Relaxed structures from a DFT study of an O vacancy holding one H in amorphous InGaZnO4 (cooled at 3 K/ps)

They can include metastable forms and reference structures, such as a clean host or a free molecule. Learned potentials proposed many of the starting structures, and made any amorphous part.

A periodic cell (Ga24HIn24O95Zn24, charge +1), relaxed in HSE06:
168
Lattice="12.9457 0 0 0 12.9457 0 0 0 12.9457" pbc="T T T"
Zn 1.251 2.618 0.024
Zn 3.295 7.914 0.024
O 7.976 3.038 0.078
O 2.234 6.292 0.051
In 11.16 8.41 0.114
O 8.251 12.902 0.163
O 5.564 1.161 0.299
O 5.165 7.881 0.368
O 12.373 6.633 0.511
Ga 4.62 12.481 0.718
O 9.498 7.496 0.811
In 2.3 10.47 0.823
Ga 11.918 4.795 0.882
Ga 9.793 0.578 1.021
Zn 12.35 11.482 0.992
Zn 7.225 1.7 1.357
O 12.25 9.55 1.389
O 7.62 10.032 1.427
Ga 9.243 3.72 1.507
In 4.296 2.443 1.599
O 4.651 4.583 1.61
In 6.366 5.885 1.602
O 4.355 10.83 1.614
Zn 5.77 9.324 1.655
O 0.977 2.031 1.833
In 1.104 6.822 1.91
O 2.349 8.626 1.924
O 10.88 12.357 1.855
Ga 8.61 8.578 1.959
O 1.156 11.682 2.002
O 3.722 0.519 2.108
O 0.494 4.851 2.108
O 9.076 1.82 2.293
O 10.859 4.156 2.318
O 7.895 4.644 2.323
O 7.078 7.68 2.396
Zn 1.833 0.494 2.5
O 6.039 2.179 2.845
Ga 1.016 3.393 3.014
O 2.891 6.342 3.057
Ga 11.823 9.15 3.112
O 9.903 9.065 3.253
O 12.747 7.604 3.413
O 2.897 3.338 3.504
Ga 3.221 8.114 3.492
Ga 4.019 5.024 3.551
O 4.873 8.907 3.553
O 5.737 5.758 3.723
Zn 4.496 10.907 3.65
Zn 10.975 12.101 3.712
Zn 1.025 11.262 3.943
Ga 5.992 0.947 4.141
O 12.189 10.63 4.12
Zn 11.233 4.404 4.196
Zn 9.25 1.701 4.323
O 5.864 12.09 4.299
In 7.6 4.666 4.358
In 6.471 7.69 4.416
O 1.195 0.305 4.5
O 12.892 3.312 4.503
O 8.356 6.577 4.748
O 2.835 10.982 4.74
Ga 9.266 9.658 4.89
O 10.983 0.703 5.041
O 9.422 3.575 4.976
O 2.289 8.07 5.033
O 9.426 11.508 4.995
O 7.445 9.491 5.106
O 7.539 1.072 5.209
O 4.428 1.505 5.208
In 0.348 7.117 5.335
Ga 3.176 3.043 5.369
O 11.356 5.959 5.421
O 3.883 4.689 5.47
In 12.902 1.632 5.639
Zn 7.35 11.833 5.551
Ga 9.751 6.765 5.906
In 2.751 12.826 5.859
O 6.581 3.945 5.971
H 4.706 1.292 6.122
O 9.976 8.589 6.198
O 5.94 7.372 6.4
In 2.121 9.569 6.411
Ga 10.345 12.413 6.371
O 2.106 2.064 6.465
O 0.202 8.794 6.524
Zn 6.834 2.172 6.8
Ga 9.502 3.827 6.832
In 5.38 5.417 6.841
O 0.89 5.765 6.809
In 7.07 9.056 7.143
O 11.446 11.243 7.215
O 1.753 11.467 7.194
O 11.263 3.552 7.263
O 9.195 5.596 7.277
O 7.781 11.235 7.335
Zn 12.027 5.341 7.396
O 4.11 12.867 7.439
O 9.902 0.602 7.722
O 12.897 1.079 7.694
In 11.493 9.163 7.655
O 8.363 2.829 7.843
O 3.037 8.4 7.91
In 2.055 6.527 8.248
O 11.445 7.091 8.192
O 3.841 5.522 8.344
O 5.596 9.876 8.312
Zn 11.213 1.966 8.371
In 0.044 11.997 8.419
Ga 5.119 1.161 8.486
In 1.752 1.945 8.691
O 7.955 8.094 8.708
Zn 3.114 11.736 8.654
O 6.4 5.277 8.813
Zn 6.609 11.437 8.852
In 8.293 6.033 9.086
Ga 4.348 8.861 9.103
O 3.712 2.065 9.331
O 0.193 10.111 9.347
O 1.05 3.678 9.425
In 9.38 12.511 9.384
Ga 7.599 2.75 9.476
O 10.388 9.417 9.473
O 1.714 12.802 9.615
Ga 4.905 5.744 9.797
O 5.604 12.777 9.826
O 3.457 10.302 9.926
Ga 11.189 7.172 9.977
O 11.372 12.437 10.048
O 1.785 7.251 10.125
Ga 8.679 9.093 10.081
O 11.277 2.595 10.236
O 8.175 11.083 10.232
O 5.059 7.562 10.325
Zn 1.637 9.233 10.327
O 8.476 1.26 10.359
O 8.395 4.198 10.388
O 12.121 5.61 10.417
Ga 12.623 3.841 10.567
O 9.449 6.967 10.615
O 6.178 2.53 10.69
In 11.697 10.444 10.863
Zn 4.155 2.861 10.997
Zn 4.522 11.404 11.062
O 12.146 8.221 11.227
O 4.757 4.789 11.346
Zn 11.872 0.88 11.36
O 7.516 8.92 11.538
Ga 1.539 12.652 11.486
In 6.761 0.609 11.558
O 0.767 1.332 11.642
In 9.642 2.925 11.583
In 0.621 6.514 11.656
Zn 6.772 4.162 11.791
Ga 6.232 7.681 11.833
O 0.193 11.511 12.13
O 2.17 9.213 12.188
O 10.148 10.17 12.272
O 5.92 11.65 12.335
O 0.049 4.064 12.399
Zn 9.076 6.177 12.391
O 3.12 12.159 12.373
O 7.054 6.059 12.464
In 8.076 10.821 12.531
O 10.689 1.533 12.72
O 3.209 2.95 12.752
O 10.142 4.589 12.883
Zn 3.511 4.897 12.93

A periodic cell (Ga24HIn24O95Zn24, charge +1), relaxed in r2SCAN:
168
Lattice="12.9457 0 0 0 12.9457 0 0 0 12.9457" pbc="T T T"
Zn 3.519 4.881 0.035
Zn 3.288 7.937 0.005
In 11.125 8.322 0.04
O 5.509 1.2 0.133
Zn 1.189 2.561 0.072
O 7.913 3.054 0.06
O 2.268 6.286 0.059
O 8.186 12.934 0.258
O 5.148 7.86 0.395
O 12.374 6.614 0.465
Ga 4.607 12.502 0.67
O 9.468 7.46 0.844
In 2.305 10.475 0.82
Ga 11.909 4.772 0.895
Ga 9.777 0.59 1.042
Zn 12.352 11.52 0.983
Zn 7.186 1.599 1.266
O 12.101 9.581 1.305
O 7.608 10.036 1.418
Ga 9.202 3.714 1.533
In 4.314 2.438 1.644
O 4.664 4.588 1.624
In 6.323 5.942 1.612
O 4.345 10.828 1.612
Zn 5.749 9.335 1.675
O 10.813 12.285 1.822
O 0.886 2.01 1.873
In 1.1 6.825 1.905
O 2.329 8.634 1.927
Ga 8.59 8.579 1.97
O 1.116 11.681 1.98
O 3.697 0.498 2.059
O 0.487 4.851 2.106
O 9.073 1.856 2.291
O 10.834 4.178 2.329
O 7.877 4.701 2.311
O 7.047 7.724 2.443
Zn 1.817 0.491 2.495
O 6.082 2.08 2.806
Ga 1.029 3.399 3.032
O 2.876 6.347 3.058
Ga 11.77 9.17 3.057
O 9.862 9.067 3.274
O 12.712 7.633 3.372
O 2.917 3.328 3.458
Ga 3.2 8.126 3.505
Ga 3.988 5.023 3.584
O 4.856 8.909 3.577
Zn 4.506 10.908 3.648
Zn 10.958 12.13 3.684
O 5.701 5.79 3.761
Zn 0.989 11.256 3.939
O 12.147 10.639 4.078
Ga 5.908 0.916 4.193
Zn 11.222 4.397 4.198
Zn 9.165 1.709 4.31
O 5.897 12.031 4.321
In 7.563 4.676 4.351
O 1.178 0.295 4.461
O 12.898 3.356 4.524
In 6.446 7.727 4.485
O 2.795 10.938 4.663
O 8.329 6.597 4.763
O 9.404 3.585 4.947
Ga 9.251 9.682 4.911
O 10.98 0.754 4.971
O 9.397 11.535 5
O 4.36 1.39 5.128
O 2.279 8.049 5.056
O 7.503 1.051 5.248
O 7.432 9.535 5.224
Ga 3.324 2.909 5.342
In 0.315 7.146 5.316
O 11.334 5.968 5.42
O 3.839 4.644 5.487
In 12.939 1.645 5.634
Zn 7.362 11.819 5.622
In 2.874 12.852 5.713
O 6.525 3.908 5.941
Ga 9.728 6.776 5.913
O 9.943 8.604 6.23
Ga 10.376 12.497 6.302
In 2.119 9.609 6.398
O 2.137 2.01 6.468
O 5.977 7.364 6.49
O 0.177 8.842 6.496
Zn 6.722 2.14 6.782
Ga 9.489 3.81 6.802
In 5.348 5.394 6.843
O 0.83 5.774 6.802
O 11.461 11.296 7.139
H 5.076 12.834 7.145
O 1.795 11.547 7.159
O 4.307 12.248 7.158
O 11.237 3.525 7.285
O 9.205 5.584 7.282
In 7.173 9.015 7.275
Zn 11.987 5.316 7.359
O 7.821 11.275 7.504
O 9.837 0.57 7.708
O 12.85 1.113 7.7
In 11.478 9.22 7.661
O 8.308 2.841 7.779
O 3.033 8.379 7.886
In 2.044 6.497 8.226
O 11.397 7.141 8.194
Zn 11.109 1.904 8.397
O 3.807 5.451 8.367
In 0.07 12.016 8.371
O 5.687 9.778 8.468
In 1.718 1.974 8.635
Zn 3.158 11.751 8.653
Ga 5.28 1.498 8.799
O 6.373 5.244 8.806
O 8.088 8.046 8.825
Zn 6.51 11.431 8.974
In 8.274 6.003 9.092
Ga 4.324 8.809 9.115
In 9.406 12.047 9.105
O 10.121 9.896 9.29
O 0.148 10.074 9.273
O 3.641 2.093 9.395
Ga 7.76 2.786 9.479
O 1.112 3.719 9.45
O 1.746 12.799 9.588
Ga 4.882 5.656 9.818
O 5.37 12.774 9.8
O 3.403 10.259 9.911
Ga 11.271 7.023 9.973
O 11.374 12.418 9.97
O 1.753 7.237 10.108
O 11.285 2.573 10.236
Ga 8.896 8.869 10.34
Zn 1.598 9.214 10.303
O 8.594 1.407 10.415
O 6.134 2.42 10.383
O 8.389 4.289 10.43
O 12.149 5.514 10.407
O 4.971 7.48 10.36
O 7.901 11.641 10.475
Ga 12.668 3.741 10.582
O 9.538 7.027 10.705
In 11.68 10.451 10.817
Zn 4.037 2.78 11.119
O 12.12 8.234 11.131
Zn 4.441 11.373 11.068
Zn 11.799 0.817 11.313
In 6.86 0.512 11.423
O 4.802 4.674 11.384
O 7.388 8.977 11.457
Ga 1.5 12.67 11.455
O 0.712 1.351 11.604
In 9.65 2.884 11.616
In 0.668 6.422 11.653
Zn 6.742 4.144 11.807
Ga 6.183 7.678 11.817
O 9.915 9.866 11.941
O 0.119 11.531 12.092
O 2.093 9.186 12.185
O 0.07 4.062 12.411
O 7.041 6.083 12.45
Zn 9.032 6.116 12.45
O 5.828 11.619 12.351
O 3.047 12.141 12.367
In 7.939 10.837 12.509
O 10.74 1.51 12.763
O 3.135 2.949 12.828
O 10.137 4.566 12.89

A periodic cell (Ga24HIn24O95Zn24, charge +1), relaxed in HSE06:
168
Lattice="12.9457 0 0 0 12.9457 0 0 0 12.9457" pbc="T T T"
Zn 3.536 4.887 0.034
Zn 3.273 7.932 0.014
In 11.131 8.322 0.035
O 5.519 1.194 0.123
Zn 1.197 2.562 0.064
O 7.91 3.073 0.073
O 2.261 6.28 0.06
O 8.19 12.921 0.259
O 5.139 7.893 0.379
O 12.385 6.616 0.466
Ga 4.61 12.507 0.66
O 9.479 7.469 0.83
In 2.335 10.475 0.837
Ga 11.909 4.777 0.896
Ga 9.775 0.585 1.041
Zn 12.356 11.5 0.986
Zn 7.193 1.595 1.259
O 12.075 9.57 1.312
O 7.613 10.015 1.388
Ga 9.204 3.712 1.538
In 4.326 2.436 1.62
O 4.679 4.584 1.625
In 6.346 5.921 1.632
O 4.35 10.843 1.619
Zn 5.75 9.335 1.661
O 10.825 12.299 1.822
O 0.9 2.022 1.872
In 1.102 6.816 1.915
O 2.329 8.625 1.932
O 3.688 0.514 2.023
Ga 8.594 8.573 1.962
O 1.128 11.671 1.97
O 0.478 4.856 2.12
O 9.078 1.855 2.288
O 10.832 4.186 2.325
O 7.883 4.687 2.339
O 7.057 7.71 2.442
Zn 1.815 0.493 2.48
O 6.067 2.044 2.79
Ga 1.032 3.401 3.033
O 2.88 6.344 3.068
Ga 11.763 9.157 3.061
O 9.855 9.064 3.274
O 12.723 7.634 3.382
O 2.913 3.339 3.465
Ga 3.202 8.12 3.507
Ga 3.994 5.02 3.589
O 4.86 8.898 3.572
Zn 4.513 10.895 3.664
Zn 10.951 12.111 3.681
O 5.707 5.789 3.76
Zn 0.994 11.257 3.928
O 12.153 10.63 4.066
Ga 5.9 0.906 4.193
Zn 11.231 4.39 4.198
Zn 9.162 1.717 4.308
O 5.9 12.025 4.333
In 7.581 4.695 4.371
O 1.188 0.288 4.458
O 12.897 3.326 4.52
In 6.452 7.724 4.477
O 2.798 10.94 4.677
O 8.338 6.603 4.774
Ga 9.254 9.669 4.919
O 10.987 0.736 4.975
O 9.406 3.586 4.963
O 9.402 11.521 5.009
O 4.346 1.376 5.114
O 2.272 8.067 5.051
O 7.496 1.056 5.238
O 7.443 9.508 5.242
Ga 3.321 2.898 5.335
In 0.317 7.163 5.325
O 11.347 5.967 5.42
O 3.863 4.622 5.484
In -0.001 1.619 5.619
Zn 7.374 11.822 5.625
In 2.867 12.847 5.716
Ga 9.744 6.773 5.916
O 6.546 3.937 5.952
O 9.983 8.595 6.21
Ga 10.383 12.489 6.304
In 2.115 9.612 6.398
O 2.134 2.003 6.461
O 5.967 7.36 6.468
O 0.184 8.846 6.504
Zn 6.736 2.155 6.776
Ga 9.491 3.815 6.815
In 5.346 5.401 6.84
O 0.841 5.813 6.816
O 11.454 11.286 7.153
O 1.777 11.542 7.154
O 4.28 12.269 7.171
H 5.043 12.856 7.157
O 11.229 3.535 7.308
O 9.212 5.59 7.284
In 7.146 9.001 7.276
Zn 12.003 5.316 7.355
O 7.825 11.263 7.504
O 9.839 0.546 7.716
O 12.849 1.1 7.678
In 11.485 9.211 7.662
O 8.313 2.846 7.795
O 3.035 8.402 7.888
In 2.057 6.534 8.228
O 11.405 7.147 8.205
Zn 11.11 1.899 8.397
O 3.81 5.486 8.361
In 0.058 12.011 8.374
O 5.685 9.781 8.465
In 1.712 1.963 8.618
Zn 3.124 11.745 8.651
Ga 5.274 1.497 8.806
O 6.37 5.277 8.796
O 8.09 8.044 8.808
Zn 6.52 11.432 8.974
In 8.272 6.008 9.078
Ga 4.322 8.828 9.123
In 9.416 12.001 9.081
O 10.123 9.881 9.285
O 0.14 10.08 9.286
O 3.626 2.078 9.382
Ga 7.747 2.796 9.488
O 1.095 3.67 9.465
O 1.719 12.798 9.59
Ga 4.886 5.682 9.809
O 5.385 12.777 9.809
O 3.405 10.269 9.913
Ga 11.279 7.017 9.978
O 11.361 12.408 9.965
O 1.744 7.241 10.114
O 11.266 2.578 10.245
Ga 8.899 8.855 10.331
Zn 1.592 9.219 10.324
O 8.564 1.439 10.449
O 6.117 2.43 10.374
O 8.372 4.305 10.429
O 12.171 5.516 10.409
O 4.976 7.497 10.357
O 7.919 11.654 10.468
Ga 12.655 3.734 10.592
O 9.539 7.018 10.686
In 11.669 10.451 10.812
Zn 4.031 2.804 11.092
O 12.114 8.229 11.137
Zn 4.432 11.403 11.067
Zn 11.782 0.818 11.311
In 6.862 0.51 11.422
O 4.799 4.694 11.365
O 7.395 8.974 11.441
Ga 1.481 12.656 11.459
O 0.695 1.328 11.63
In 9.635 2.891 11.625
In 0.67 6.417 11.658
Zn 6.742 4.159 11.801
Ga 6.181 7.69 11.824
O 9.919 9.86 11.928
O 0.093 11.526 12.083
O 2.109 9.213 12.199
O 5.832 11.62 12.35
O 0.061 4.061 12.416
Zn 9.029 6.121 12.444
O 3.039 12.142 12.364
O 7.031 6.095 12.474
In 7.941 10.834 12.491
O 10.713 1.51 12.755
O 3.147 2.96 12.819
O 10.131 4.566 12.893
